Relaxed surfaces of TaKAg2S4 (I-42m)

Miller indices refer to the conventional cell with roughly a = 6.6 Å, c = 8.2 Å. A slab's termination, or an adsorbate's site, needn't be the most stable one. Unless it was free, the lattice is the bulk crystal's, which may come from another functional.

A (001) slab (6 Ag, 3 K, 12 S and 3 Ta atoms), relaxed in r2SCAN+rVV10:
24
Lattice="6.5338 0 0 0 6.5338 0 0 0 26.443" pbc="T T F"
S 5.196 1.338 7.733
S 1.338 5.196 7.733
Ta 0 0 9.023
Ag 3.267 0 9.091
Ag 0 3.267 9.091
K 3.267 3.267 9.133
S 1.319 1.319 10.364
S 5.215 5.215 10.364
S 4.593 1.941 11.908
S 1.941 4.593 11.908
K 0 0 13.222
Ag 3.267 0 13.222
Ag 0 3.267 13.222
Ta 3.267 3.267 13.222
S 1.941 1.941 14.535
S 4.593 4.593 14.535
S 5.215 1.319 16.079
S 1.319 5.215 16.079
K 3.267 3.267 17.31
Ta 0 0 17.42
Ag 3.267 0 17.352
Ag 0 3.267 17.352
S 1.338 1.338 18.71
S 5.196 5.196 18.71

A (101) slab (12 Ag, 6 K, 24 S and 6 Ta atoms), relaxed in r2SCAN+rVV10 with the first 20 atoms held:
48
Lattice="6.5338 0 0 0 10.527 0 0 0 30.9289" pbc="T T F"
Ag 0 4.444 12.903
K 3.267 4.444 12.903
K 0 9.707 12.903
Ag 3.267 9.707 12.903
S 1.326 2.209 13.609
S 4.593 7.472 13.609
S 5.208 4.27 15.241
S 1.941 9.533 15.241
Ta 0 2.416 15.464
Ag 3.267 2.416 15.464
Ag 0 7.68 15.464
Ta 3.267 7.68 15.464
S 5.208 0.562 15.688
S 1.941 5.826 15.688
S 1.326 2.624 17.32
S 4.593 7.887 17.32
Ag 0 0.389 18.026
K 3.267 0.389 18.026
K 0 5.652 18.026
Ag 3.267 5.652 18.026
K 6.492 3.478 7.709
S 1.258 6.318 8.345
S 4.601 1.084 8.468
Ag 3.053 5.149 9.493
S 5.321 8.331 9.975
S 1.833 2.917 10.161
Ta 3.277 1.15 10.309
Ag 6.417 1.189 10.278
Ta 6.522 6.461 10.252
S 5.233 4.537 10.429
S 1.904 9.845 10.477
Ag 3.171 7.566 10.903
S 4.554 1.372 12.211
S 1.206 6.635 12.217
S 4.554 3.46 18.718
S 1.206 8.724 18.712
Ag 3.171 7.794 20.025
S 5.233 0.295 20.5
S 1.904 5.515 20.452
Ta 3.277 3.683 20.619
Ag 6.417 3.643 20.65
Ta 6.522 8.898 20.677
S 1.833 1.915 20.768
S 5.321 7.029 20.954
Ag 3.053 10.211 21.436
S 4.601 3.749 22.46
S 1.258 9.041 22.584
K 6.492 1.355 23.22

A (001) slab (10 Ag, 5 K, 20 S and 5 Ta atoms), relaxed in r2SCAN+rVV10 with the first 12 atoms held:
40
Lattice="6.5338 0 0 0 6.5338 0 0 0 34.6969" pbc="T T F"
S 1.941 1.941 14.536
S 4.593 4.593 14.536
S 5.208 1.326 16.034
S 1.326 5.208 16.034
Ta 0 0 17.348
Ag 3.267 0 17.348
Ag 0 3.267 17.348
K 3.267 3.267 17.348
S 1.326 1.326 18.663
S 5.208 5.208 18.663
S 4.593 1.941 20.161
S 1.941 4.593 20.161
S 5.196 1.338 7.73
S 1.338 5.196 7.73
Ta 0 0 9.02
Ag 3.267 0 9.086
Ag 0 3.267 9.086
K 3.267 3.267 9.127
S 1.32 1.32 10.36
S 5.214 5.214 10.36
S 4.591 1.942 11.906
S 1.942 4.591 11.906
K 0 0 13.206
Ag 3.267 0 13.221
Ag 0 3.267 13.221
Ta 3.267 3.267 13.223
K 0 0 21.491
Ag 3.267 0 21.476
Ag 0 3.267 21.476
Ta 3.267 3.267 21.474
S 1.942 1.942 22.791
S 4.591 4.591 22.791
S 5.214 1.32 24.337
S 1.32 5.214 24.337
Ag 3.267 0 25.611
Ag 0 3.267 25.611
K 3.267 3.267 25.57
Ta 0 0 25.677
S 1.338 1.338 26.967
S 5.196 5.196 26.967
